Relaxed structures: Fe3Sn on amorphous HfO2

The learned potential PET-MAD made the oxide and the electrode by melting and quenching. DFT then relaxed the atoms toward forces of 0.1 eV/Å.

A periodic stack of oxide and electrode (Fe59Hf42O84Sn19), relaxed in r2SCAN:
204
Lattice="10.5 0 0 0 10.5 0 0 0 26.3911" pbc="T T T"
Hf 3.512 6.004 0.1
O 8.456 3.374 0.172
Hf 4.997 0.465 0.35
O 0.824 2.474 0.848
O 6.56 9.508 0.818
Hf 6.513 7.364 0.94
O 10.258 8.056 1.138
O 8.575 1.069 1.517
O 0.216 4.969 1.544
O 5.166 5.961 1.48
O 3.01 4.582 1.575
O 2.764 7.157 1.631
O 1.419 10.202 1.674
O 4.181 9.778 1.781
Hf 9.901 9.972 1.875
O 5.578 1.444 2.097
O 8.141 6.774 2.182
Hf 1.546 3.539 2.451
Hf 10.099 6.55 2.542
Hf 2.641 8.969 2.739
O 6.08 7.943 2.853
Hf 6.319 9.946 2.9
Hf 3.905 5.766 3.039
O 8.402 9.221 3.101
Hf 8.624 2.235 3.272
O 2.525 2.005 3.382
O 0.821 7.869 3.541
O 10.076 0.613 3.559
O 10.426 3.274 3.64
Hf 4.513 2.021 3.686
O 4.821 4.061 3.726
O 2.136 4.984 3.99
O 7.353 0.922 4.069
O 7.545 3.711 4.066
O 3.734 7.545 4.067
O 4.776 0.073 4.233
Hf 7.637 7.394 4.176
O 9.209 5.922 4.29
O 2.03 9.922 4.539
Hf 0.994 1.356 4.914
O 6.78 9.148 4.993
O 6.082 6.348 5.077
Hf 8.724 10.287 5.193
O 9.37 2.081 5.416
O 9.293 8.317 5.35
Hf 5.971 4.237 5.5
Hf 9.197 4.191 5.478
Hf 0.861 8.492 5.484
O 5.319 2.217 5.612
O 1.974 2.75 5.946
Hf 2.11 4.728 5.972
Hf 4.27 7.262 5.955
Hf 5.691 0.054 6.053
O 0.143 10.41 6.067
O 2.232 7.085 6.193
O 4.145 5.151 6.282
O 0.234 4.91 6.48
O 7.602 4.396 6.603
O 4.589 9.057 6.717
O 7.574 0.166 6.807
Sn 10.431 8.956 8.387
Fe 7.721 0.008 8.701
Sn 9.466 2.038 8.799
Sn 9.221 6.032 8.87
Sn 6.513 2.264 9.225
Sn 5.89 6.46 9.413
Sn 1.628 6.382 9.554
Sn 5.268 9.81 9.632
Fe 1.149 0.893 9.766
Sn 3.455 2.764 9.758
Fe 7.872 8.359 9.792
Fe 0.32 3.854 10.141
Fe 8.403 4.078 10.438
Fe 1.718 9.006 10.496
Fe 9.472 10.223 10.475
Fe 3.823 5.401 10.606
Fe 10.165 7.933 10.822
Fe 3.165 0.323 11.026
Fe 5.869 4.013 10.97
Fe 3.961 7.936 11.007
Fe 7.875 6.382 11.287
Fe 9.754 1.854 11.518
Fe 7.188 10.487 11.461
Fe 5.229 1.635 11.737
Fe 1.587 2.259 11.727
Fe 10.222 5.795 11.679
Fe 6.213 8.188 11.707
Fe 1.923 4.629 11.8
Fe 7.533 2.409 11.936
Fe 2.226 6.939 12.166
Fe 0.722 10.388 12.183
Fe 5.416 5.888 12.318
Fe 8.514 8.441 12.366
Fe 3.912 3.443 12.474
Fe 4.866 10.024 12.65
Fe 10.179 3.771 12.811
Fe 7.802 4.653 12.819
Fe 2.632 9.117 12.908
Fe 8.933 0.175 13.248
Fe 0.304 8.081 13.214
Fe 2.722 0.933 13.355
Fe 5.954 3.517 13.702
Fe 4.635 7.732 13.725
Fe 6.715 1.135 13.781
Fe 3.471 5.492 13.815
Fe 7.084 6.932 13.807
Fe 0.339 1.638 13.887
Fe 1.011 5.625 13.865
Fe 6.732 9.326 13.913
Fe 2.034 3.349 13.979
Fe 9.289 6.24 13.951
Fe 8.549 2.531 14.3
Fe 4.533 1.699 14.562
Fe 2.232 7.579 14.727
Fe 8.826 8.644 14.844
Fe 0.94 9.866 14.851
Fe 5.726 5.553 15.14
Fe 0.085 3.824 15.309
Fe 8.104 4.623 15.346
Sn 3.813 9.744 15.435
Fe 3.718 3.76 15.55
Fe 9.45 0.517 15.598
Fe 2.169 1.492 15.635
Fe 0.063 7.199 15.761
Fe 6.169 8.089 15.96
Fe 1.993 5.506 16.105
Fe 4.033 6.929 16.127
Fe 8.032 6.755 16.273
Sn 6.763 0.142 16.37
Sn 6.214 2.978 16.353
Sn 8.936 2.562 17.267
Sn 9.946 5.344 17.549
Sn 1.949 8.046 17.499
Sn 8.908 8.907 17.524
Sn 1.915 3.227 17.569
Sn 0.774 0.288 17.673
Sn 4.601 4.995 17.704
Sn 4.987 7.982 18.425
O 5.262 1.863 19.317
O 8.104 0.397 19.716
Hf 4.017 3.226 19.906
O 5.629 9.303 19.929
O 10.331 5.496 19.979
O 7.325 6.92 20.31
O 4.616 7.079 20.33
Hf 6.293 0.623 20.416
Hf 0.944 3.866 20.441
O 2.695 4.862 20.363
Hf 9.855 0.373 20.555
O 2.523 2.293 20.85
O 10.102 2.368 20.822
O 1.325 10.256 21.028
O 5.13 4.352 21.202
Hf 8.98 6.381 21.16
O 9.635 8.731 21.263
Hf 6.125 8.006 21.481
Hf 3.758 5.928 21.72
O 7.02 1.945 21.826
O 8.454 4.492 21.832
O 4.717 0.763 21.997
Hf 1.052 8.504 22.07
Hf 2.769 0.737 22.159
O 1.993 6.743 22.158
O 6.859 9.815 22.257
Hf 6.634 3.806 22.358
O 9.447 0.657 22.538
O 0.782 3.929 22.451
O 7.73 7.402 22.813
O 2.822 9.29 22.802
Hf 9.596 2.746 22.912
O 10.148 6.647 22.869
O 4.772 7.397 22.931
O 3.208 4.743 23.336
Hf 8.698 9.267 23.281
Hf 6.222 0.95 23.616
O 5.253 2.827 23.739
Hf 1.201 5.513 23.74
O 0.27 9.129 23.735
O 2.297 1.591 23.913
O 6.808 5.069 23.894
O 7.795 2.639 24.041
O 9.665 4.457 24.238
Hf 8.532 6.262 24.402
Hf 3.789 8.53 24.449
O 7.793 0.025 24.56
Hf 3.471 3.21 24.658
O 4.915 10.227 24.729
O 10.306 2.089 24.913
O 2.328 7.033 24.965
O 8.876 8.15 25.03
O 1.844 4.304 25.4
Hf 6.671 3.936 25.548
O 10.488 6.22 25.495
O 2.198 9.533 25.547
Hf 0.432 8.249 25.643
O 4.691 4.356 25.833
Hf 1.471 0.911 25.91
Hf 8.548 1.353 25.89
O 6.397 1.758 25.881
O 4.841 7.488 25.874
Hf 10.371 4.032 26.145
O 7.433 5.872 26.113
O 10.116 10.35 26.191
O 3.38 1.678 26.252

A periodic stack of oxide and electrode (Fe59Hf42O84Sn19), relaxed in r2SCAN:
204
Lattice="10.5 0 0 0 10.5 0 0 0 26.6682" pbc="T T T"
O 0.966 1.194 0.045
Hf 8.05 7.23 0.079
Hf 5.815 3.666 0.172
O 7.108 9.187 0.247
O 9.709 8.491 0.384
O 4.949 1.745 0.474
Hf 7.842 0.595 0.589
O 7.499 2.525 0.911
Hf 2.917 7.951 0.891
O 1.378 6.261 0.998
O 4.141 9.656 1.106
O 4.188 3.96 1.484
O 9.559 0.331 1.696
O 2.594 1.635 1.728
O 9.827 3.74 1.812
O 7.198 7.237 1.915
Hf 5.782 8.765 1.885
Hf 0.552 1.88 2.023
O 6.45 4.568 2.007
O 4.371 7.14 2.075
O 1.681 8.889 2.066
O 6.813 0.031 2.323
Hf 4.392 2.075 2.431
Hf 10.289 8.936 2.492
Hf 0.524 5.323 2.652
O 9.699 6.941 2.692
Hf 7.941 3.475 2.801
Hf 4.544 5.295 2.926
O 1.203 3.389 3.309
O 2.541 5.643 3.412
O 0.809 0.64 3.634
O 6.374 2.199 3.746
O 4.001 0.625 3.776
O 9.018 2.007 3.88
Hf 7.812 7.014 3.866
O 8.74 9.088 3.933
O 4.021 3.417 4.03
O 6.164 8.484 3.997
O 8.553 4.987 4.053
Hf 7.645 0.453 4.201
O 5.95 5.713 4.37
O 0.818 8.549 4.382
O 0.598 5.586 4.802
O 3.418 8.422 4.85
Hf 2.39 10.247 4.771
Hf 2.179 3.923 4.979
Hf 0.025 1.569 5.378
Hf 2.035 6.986 5.351
Hf 4.755 1.726 5.469
O 2.305 1.975 5.46
O 6.261 0.253 5.612
O 8.814 7.139 5.662
Hf 5.172 8.917 5.743
O 9.003 0.302 5.811
O 3.253 5.436 5.943
Hf 9.974 8.891 5.913
O 0.058 3.467 6.047
Hf 9.333 5.146 6.06
O 0.939 10.402 6.196
O 3.86 0.017 6.269
Hf 5.607 5.225 6.293
O 5.058 3.281 6.571
O 7.505 4.797 6.649
O 5.634 7.226 6.595
O 0.814 7.591 6.754
Sn 3.105 7.814 8.544
Sn 2.943 0.212 9.042
Sn 3.284 4.503 9.02
Sn 9.23 9.376 9.049
Sn 10.078 5.946 9.097
Sn 6.205 8.449 9.107
Sn 0.268 2.219 9.262
Sn 7.352 2.501 9.636
Fe 5.047 1.273 10.212
Fe 4.926 6.219 10.195
Fe 7.24 5.437 10.414
Fe 0.734 10.472 10.488
Fe 2.993 2.484 10.554
Fe 2.013 6.362 10.577
Fe 9.303 3.866 10.757
Fe 5.282 3.69 10.882
Fe 1.236 4.104 10.949
Fe 8.537 7.557 10.928
Fe 0.312 8.028 10.895
Fe 2.507 8.774 10.979
Fe 4.718 9.658 11.175
Fe 7.226 9.954 11.155
Fe 6.36 7.582 11.641
Fe 2.628 0.541 11.795
Fe 8.868 1.655 11.829
Fe 10.211 5.853 11.807
Fe 3.457 4.869 11.857
Fe 9.449 9.736 11.915
Fe 4.127 7.378 12.107
Fe 6.349 1.477 12.202
Fe 0.772 2.04 12.248
Fe 7.366 3.752 12.19
Fe 5.715 5.486 12.681
Fe 8.081 6.024 12.855
Fe 1.859 7.265 12.857
Fe 0.982 9.66 12.977
Fe 4.31 0.971 13.247
Fe 2.89 2.907 13.154
Fe 9.648 3.69 13.24
Fe 1.386 4.857 13.293
Fe 7.939 8.354 13.268
Fe 5.797 9.505 13.279
Fe 3.35 9.175 13.444
Fe 7.941 0.148 13.58
Fe 10.153 7.502 13.641
Fe 5.319 3.356 13.803
Fe 3.676 5.997 14.03
Fe 7.775 2.412 14.095
Fe 10.05 1.191 14.175
Fe 5.824 7.292 14.379
Fe 2.148 0.766 14.466
Fe 7.469 4.712 14.669
Fe 6.015 1.01 14.827
Fe 1.048 3.02 14.882
Fe 9.809 5.352 14.935
Fe 9.508 9.377 15.027
Fe 1.515 6.28 15.18
Fe 1.632 8.895 15.25
Fe 8.058 7.068 15.368
Fe 3.983 2.2 15.465
Fe 6.947 9.306 15.485
Fe 4.381 9.738 15.496
Fe 2.95 4.369 15.578
Fe 5.356 5.074 15.681
Fe 9.261 3.103 15.878
Fe 8.169 0.905 16.068
Fe 6.611 2.936 16.228
Sn 3.512 7.188 16.581
Sn 0.172 0.903 16.814
Sn 10.338 7.349 16.858
Sn 2.9 0.631 17.348
Sn 0.782 4.43 17.283
Sn 7.968 5.056 17.416
Sn 6.173 7.49 17.39
Sn 5.861 0.603 17.498
Sn 4.412 3.603 17.748
Sn 8.576 9.339 17.908
Sn 2.832 9.358 20.233
O 9.259 3.245 20.268
O 2.206 3.261 20.278
O 7.384 0.169 20.389
Hf 3.988 2.49 20.482
O 6.021 2.828 20.656
O 4.803 8.582 20.842
O 4.053 0.56 20.908
O 0.832 0.873 20.939
Hf 7.842 2.01 21.003
O 5.453 5.277 21.008
O 0.172 5.298 21.129
Hf 8.705 5.269 21.097
Hf 0.581 2.836 21.198
O 2.657 6.734 21.249
O 7.785 7.002 21.165
Hf 5.859 10.227 21.488
Hf 4.518 6.802 21.777
O 10.092 8.324 21.784
O 7.854 3.876 22.343
Hf 0.944 6.778 22.253
O 2.053 9.046 22.424
Hf 0.184 10.197 22.397
O 9.251 1.408 22.466
O 4.005 2.966 22.469
Hf 5.765 4.032 22.505
O 6.577 1.378 22.637
Hf 8.319 7.922 22.879
O 6.627 9.166 22.992
O 1.197 2.973 23.102
O 9.235 6.062 23.119
O 4.153 5.316 23.264
O 6.51 5.769 23.541
O 1.64 5.619 23.707
O 4.513 7.817 23.685
O 9.241 9.567 23.848
Hf 2.873 3.881 24.026
O 1.02 0.316 24.138
Hf 7.91 1.715 24.154
Hf 2.765 8.726 24.325
Hf 8.153 4.925 24.527
O 0.724 7.912 24.507
O 9.294 3.259 24.62
O 6.703 3.301 24.694
O 7.589 7.712 24.854
O 4.148 10.109 24.928
Hf 0.552 2.263 25
Hf 5.06 6.201 25.007
Hf 6.008 9.243 25.021
O 2.801 2.114 25.086
O 6.796 0.567 25.368
Hf 10.463 9.672 25.542
O 9.262 0.926 25.644
O 1.288 4.067 25.634
O 4.341 4.418 25.57
O 2.92 6.999 25.647
Hf 0.96 6.038 25.658
O 9.419 5.907 25.912
O 6.826 5.47 26.143
O 2.022 9.417 26.163
O 5.296 7.749 26.308
Hf 3.122 0.771 26.511

A periodic stack of oxide and electrode (Fe59Hf42O84Sn19), relaxed in r2SCAN:
204
Lattice="10.5 0 0 0 10.5 0 0 0 26.8294" pbc="T T T"
O 1.412 1.236 0.021
Hf 5.601 4.358 0.06
O 6.828 1.058 0.177
Hf 1.851 4.398 0.156
Hf 2.862 10.382 0.547
Hf 6.425 9.665 0.855
O 7.459 5.384 0.971
O 8.695 2.594 1.092
O 0.386 3.626 1.246
O 9.905 6.432 1.245
Hf 10.399 1.244 1.32
O 2.216 6.175 1.26
O 7.614 8.01 1.339
O 4.498 0.62 1.383
O 4.898 6.121 1.436
O 5.642 3.151 1.628
O 3.143 3.823 1.674
O 2.87 8.722 1.79
Hf 9.192 4.569 2.011
Hf 0.897 7.711 2.047
O 0.036 9.594 1.976
Hf 7.048 1.839 2.13
O 2.003 1.043 2.324
O 7.743 10.455 2.341
Hf 6.515 6.897 2.541
O 5.494 8.734 2.477
Hf 3.948 2.195 2.651
Hf 3.435 5.448 3.033
O 9.951 1.235 3.367
O 7.982 3.076 3.46
O 7.589 5.46 3.517
O 2.268 7.185 3.603
O 5.603 1.302 3.66
O 10.18 5.059 3.667
Hf 9.072 9.591 3.684
O 10.333 7.782 3.796
Hf 3.976 8.6 3.778
O 4.78 3.938 3.941
O 4.916 6.69 4.024
O 7.865 8.003 4.001
Hf 1.329 0.88 4.283
O 2.945 2.075 4.422
O 2.308 4.64 4.47
O 2.523 9.761 4.521
Hf 8.929 6.417 4.816
Hf 8.863 2.22 5.036
O 8.013 0.343 5.088
Hf 6.668 4.396 5.124
O 0.117 9.856 5.152
O 5.327 9.195 5.323
O 0.352 2.394 5.444
Hf 1.325 8.132 5.351
Hf 5.941 0.676 5.488
Hf 0.654 4.448 5.601
O 8.9 4.315 5.681
Hf 3.668 3.431 5.823
O 3.27 7.622 5.845
O 7.001 2.561 5.892
O 7.12 6.309 5.907
O 0.204 6.459 5.971
Hf 5.147 7.082 6.236
O 5.01 4.956 6.262
O 4.577 1.753 6.434
O 2.103 3.937 6.913
Sn 1.205 8.446 8.467
Sn 3.291 6.229 8.712
Sn 0.435 3.636 9.05
Sn 7.33 5.359 9.12
Sn 5.471 8.341 9.066
Sn 8.909 9.687 9.169
Sn 4.559 1.219 9.624
Sn 0.933 0.72 9.699
Sn 10.149 6.391 9.932
Fe 3.113 9.508 9.939
Sn 4.783 4.12 9.96
Fe 7.702 7.725 10.576
Sn 7.107 0.756 10.937
Sn 8.547 3.198 10.943
Fe 2.103 4.877 10.852
Fe 3.284 7.438 11.046
Fe 0.529 8.817 11.114
Fe 5.572 6.48 11.242
Fe 1.118 2.697 11.534
Fe 4.984 9.407 11.604
Fe 2.874 0.62 11.716
Fe 3.481 3.039 11.915
Fe 7.656 5.522 11.977
Fe 8.774 9.487 12.112
Fe 1.182 6.68 12.173
Fe 10.334 4.694 12.306
Fe 6.047 3.694 12.532
Fe 3.844 5.395 12.528
Fe 9.297 7.116 12.498
Fe 0.633 0.318 12.551
Fe 2.499 8.982 12.651
Fe 5.013 1.37 12.776
Fe 6.952 7.752 12.874
Fe 9.972 2.338 13.214
Fe 4.52 7.67 13.309
Fe 7.571 1.931 13.499
Fe 6.685 10.086 13.525
Fe 1.925 4.547 13.588
Fe 2.159 1.987 13.675
Fe 0.269 8.589 13.752
Fe 8.431 4.239 13.851
Fe 5.872 5.69 13.92
Fe 9.361 0.213 14.154
Fe 2.239 7.057 14.161
Fe 4.274 10.06 14.167
Fe 4.315 3.399 14.254
Fe 10.338 6.182 14.463
Fe 8.565 8.493 14.622
Fe 1.877 10.028 14.785
Fe 0.155 3.77 14.956
Fe 5.841 1.639 15.117
Fe 7.843 6.317 15.109
Fe 3.673 5.547 15.248
Fe 6.146 8.262 15.161
Fe 0.584 1.404 15.449
Fe 6.744 3.964 15.493
Fe 3.482 1.282 15.602
Fe 8.759 2.288 15.644
Fe 3.842 8.137 15.627
Fe 7.621 0.058 15.776
Fe 2.331 3.357 15.877
Fe 1.312 8.004 16.166
Fe 1.27 5.516 16.297
Fe 9.957 9.633 16.366
Fe 9.082 4.695 16.47
Fe 5.587 6.375 16.471
Fe 9.611 7.141 16.633
Fe 5.391 10.088 16.654
Fe 7.584 8.492 17.02
Sn 4.642 3.8 17.088
Fe 2.992 9.681 17.074
Sn 7.046 1.819 17.689
Sn 0.389 3.289 17.73
Sn 3.112 6.768 17.839
Sn 0.976 0.484 18.11
Sn 7.584 6.083 18.12
Sn 4.048 1.304 18.321
Fe 5.318 8.21 18.283
O 5.08 8.397 20.224
O 4.949 4.724 20.285
O 1.63 7.074 20.322
O 1.457 10.461 20.374
O 2.127 3.382 20.669
O 10.162 4.912 20.704
O 7.364 6.638 20.705
O 7.255 3.03 20.883
Hf 1.578 5.219 21.123
O 4.547 1.296 21.22
Hf 5.204 6.462 21.213
Hf 8.319 4.844 21.272
Hf 1.243 8.661 21.331
O 9.769 8.751 21.323
Hf 1.395 1.69 21.383
Hf 5.271 3.221 21.549
O 7.128 10.268 21.56
Hf 5.005 9.896 21.718
O 9.996 1.656 21.818
Hf 7.946 8.345 21.773
O 3.448 6.037 22.188
Hf 8.023 1.655 22.293
O 3.045 9.331 22.254
O 6.276 5.102 22.528
O 5.843 7.942 22.602
O 8.864 6.233 22.878
O 8.497 3.624 23.003
O 2.272 1.62 23.14
O 1.217 5.073 23.106
O 6.143 2.137 23.199
O 4.039 3.624 23.216
O 1.123 7.923 23.31
O 7.996 8.698 23.699
O 5.056 10.144 23.819
Hf 3.088 5.229 24.047
Hf 7.591 5.032 24.131
O 8.315 0.887 24.189
Hf 0.049 6.407 24.23
Hf 2.557 9.182 24.249
Hf 4.398 1.854 24.268
O 0.646 10.272 24.366
O 3.827 7.489 24.612
Hf 5.979 8.426 24.594
Hf 1.186 1.726 24.892
Hf 9.277 9.706 24.963
O 3.136 0.436 25.306
O 2.298 3.412 25.266
O 6.674 6.539 25.314
O 10.061 2.699 25.354
O 9.176 5.465 25.396
O 1.598 5.932 25.523
O 7.131 3.757 25.636
O 9.905 7.89 25.59
Hf 8.242 2.07 25.842
O 4.837 2.76 25.881
O 3.997 5.307 26.01
O 7.447 9.027 25.99
O 2.151 8.683 26.266
O 4.934 8.756 26.549
O 9.393 0.38 26.614
Hf 8.375 6.964 26.615
Hf 3.54 7.24 26.741

A periodic stack of oxide and electrode (Fe59Hf42O84Sn19), relaxed in r2SCAN:
204
Lattice="10.5 0 0 0 10.5 0 0 0 26.729" pbc="T T T"
O 4.45 0.559 0.122
O 8.746 8.553 0.07
Hf 2.938 2.155 0.235
Hf 2.832 7.277 0.155
O 0.982 1.602 0.592
Hf 7.08 7.389 0.673
O 8.591 3.075 0.873
O 8.826 6.225 0.991
O 1.138 6.601 1.119
O 6.926 10.363 1.074
O 2.896 9.001 1.301
O 5.219 3.025 1.38
O 3.703 5.87 1.365
Hf 7.027 1.927 1.666
O 2.653 3.579 1.725
O 6.47 5.535 1.657
O 5.344 7.958 1.651
O 0.409 9.692 1.679
Hf 4.794 9.974 1.749
Hf 8.928 9.724 1.99
O 3.121 1.066 2.2
Hf 8.639 4.675 2.199
Hf 1.788 5.327 2.522
O 7.794 8.119 2.532
O 0.037 4.032 2.638
O 8.427 0.906 2.921
O 5.586 1.084 2.979
O 7.369 3.328 3.036
Hf 5.004 6.2 2.96
Hf 1.932 10.125 3.012
Hf 3.991 2.812 3.181
O 4.055 9.629 3.679
O 3.118 6.462 3.802
O 0.864 1.065 3.948
O 5.213 4.409 4.018
O 8.258 5.556 4.09
O 0.593 6.077 4.122
O 9.451 9.247 4.052
O 2.363 3.961 4.181
Hf 0.52 2.95 4.313
O 5.631 7.38 4.504
Hf 7.573 8.006 4.485
O 1.831 8.905 4.726
O 3.85 1.869 4.912
O 9.112 2.72 4.904
Hf 5.21 0.492 4.998
Hf 8.614 0.722 5.021
Hf 7.039 3.763 4.972
O 7.047 9.834 4.972
Hf 3.782 8.197 5.282
O 6.715 1.852 5.419
Hf 2 5.628 5.555
Hf 0.067 8.674 5.714
Hf 9.489 5.583 5.822
O 0.537 4.183 6.016
O 8.802 7.525 5.958
O 4.529 9.648 6.308
O 9.921 10.399 6.33
O 7.879 4.672 6.503
O 3.398 6.686 6.458
O 0.634 6.825 6.532
Sn 8.121 1.247 8.166
Sn 2.148 9.18 8.917
Sn 5.99 9.498 8.941
Sn 0.947 3.155 9.157
Sn 6.333 3.488 9.271
Sn 10.321 5.988 9.27
Fe 0.25 0.46 9.521
Fe 3.694 3.822 9.48
Sn 5.84 6.469 9.579
Fe 8.205 7.6 10.01
Fe 2.879 1.416 10.101
Fe 8.39 10.035 10.219
Fe 10.37 8.583 10.396
Fe 6.516 1.181 10.548
Fe 9.101 2.028 10.535
Fe 8.128 5.055 10.557
Fe 4.009 8.269 10.634
Fe 1.709 7.1 10.733
Fe 3.692 5.777 11.093
Fe 4.527 0.11 11.171
Fe 1.039 1.782 11.524
Fe 4.668 2.818 11.507
Fe 2.43 3.734 11.476
Fe 10.305 4.076 11.587
Fe 6.418 9.077 11.56
Fe 2.093 9.856 11.608
Fe 10.061 0.012 11.863
Fe 7.375 2.964 11.918
Fe 5.913 4.929 11.864
Fe 9.783 6.483 11.868
Fe 7.365 6.809 12.175
Fe 8.711 8.683 12.382
Fe 7.699 0.505 12.518
Fe 5.129 7.202 12.534
Fe 1.45 5.658 12.72
Fe 2.883 7.646 12.807
Fe 0.568 8.34 12.932
Fe 3.084 1.192 12.951
Fe 9.633 2.208 12.989
Fe 8.31 4.779 13.172
Fe 5.611 1.443 13.291
Fe 4.626 9.51 13.369
Fe 3.78 5.178 13.494
Fe 1.457 3.12 13.55
Fe 0.85 0.521 13.777
Fe 6.039 3.829 13.938
Fe 6.867 8.553 14.069
Fe 8.957 7.049 14.311
Fe 7.837 2.29 14.445
Fe 3.871 2.906 14.447
Fe 10.432 4.83 14.372
Fe 6.375 6.176 14.37
Fe 2.483 9.44 14.449
Fe 9.098 10.406 14.351
Fe 1.67 6.877 14.93
Fe 4.128 7.141 14.968
Fe 6.633 0.241 15.111
Fe 0.145 8.661 15.231
Fe 4.195 0.666 15.308
Fe 10.205 2.49 15.359
Fe 2.178 4.535 15.413
Fe 1.983 1.633 15.5
Fe 4.795 4.82 15.785
Sn 8.208 4.704 15.891
Fe 5.133 9.025 15.896
Fe 5.962 2.439 16.003
Fe 0.064 0.266 16.279
Sn 8.172 8.907 16.581
Sn 8.335 1.443 17.09
Sn 10.262 6.788 17.126
Sn 2.494 9.02 17.069
Sn 3.636 2.874 17.291
Sn 5.952 6.947 17.258
Sn 0.53 3.892 17.541
Sn 2.92 6.079 17.565
Sn 5.456 0.321 17.797
Sn 6.494 4.24 18.14
Sn 1.635 1.096 18.238
O 8.577 1.428 19.246
O 10.28 8.907 19.87
O 7.49 4.207 20.148
Hf 10.029 0.263 20.216
O 5.52 2.338 20.664
O 1.09 5.968 20.663
Hf 7.507 2.293 20.751
O 2.673 4.087 20.775
O 5.206 5.769 20.819
O 3.242 8.119 20.757
Hf 3.287 6.148 20.918
O 5.875 9.644 20.867
Hf 10.124 7.284 21.033
O 8.055 7.553 21.061
O 3.002 0.835 21.29
O 8.39 0.108 21.393
O 9.622 2.659 21.546
Hf 7.083 5.71 21.537
Hf 3.838 2.679 21.604
Hf 0.639 4.12 21.558
Hf 4.054 9.654 21.6
O 9.315 5.421 21.845
O 0.392 0.469 22.045
Hf 7.156 9.03 22.18
O 0.348 7.977 22.665
O 7.253 1.887 22.759
O 1.971 2.846 22.858
O 3.071 6.359 22.978
O 6.52 7.119 22.976
Hf 9.206 1.163 23.116
O 4.44 3.88 23.151
O 7.205 4.499 23.165
Hf 1.914 0.901 23.337
O 5.295 9.205 23.339
O 2.711 9.507 23.256
O 0.683 4.815 23.401
O 4.209 1.304 23.486
O 8.261 9.906 23.839
Hf 9.129 4.887 23.923
Hf 1.849 7.753 23.865
Hf 5.97 2.794 24.063
O 9.163 2.793 24.414
Hf 2.667 4.474 24.406
O 0.19 0.787 24.566
O 9.136 6.743 24.57
Hf 5.344 7.239 24.561
Hf 4.447 10.348 24.913
O 6.273 0.932 25.095
O 1.693 6.223 25.321
O 3.657 8.32 25.277
O 2.481 0.533 25.411
O 4.11 5.776 25.444
O 4.078 3.269 25.647
O 1.606 3.296 25.665
O 6.678 3.59 25.708
O 0.954 8.457 25.707
Hf 7.643 10.114 25.722
O 6.18 8.71 25.796
O 9.93 4.743 25.922
O 6.488 6.219 25.88
Hf 10.115 2.774 26.194
Hf 10.153 6.754 26.248
Hf 0.681 10.356 26.371
O 9.214 0.578 26.663
Hf 5.355 4.598 26.693
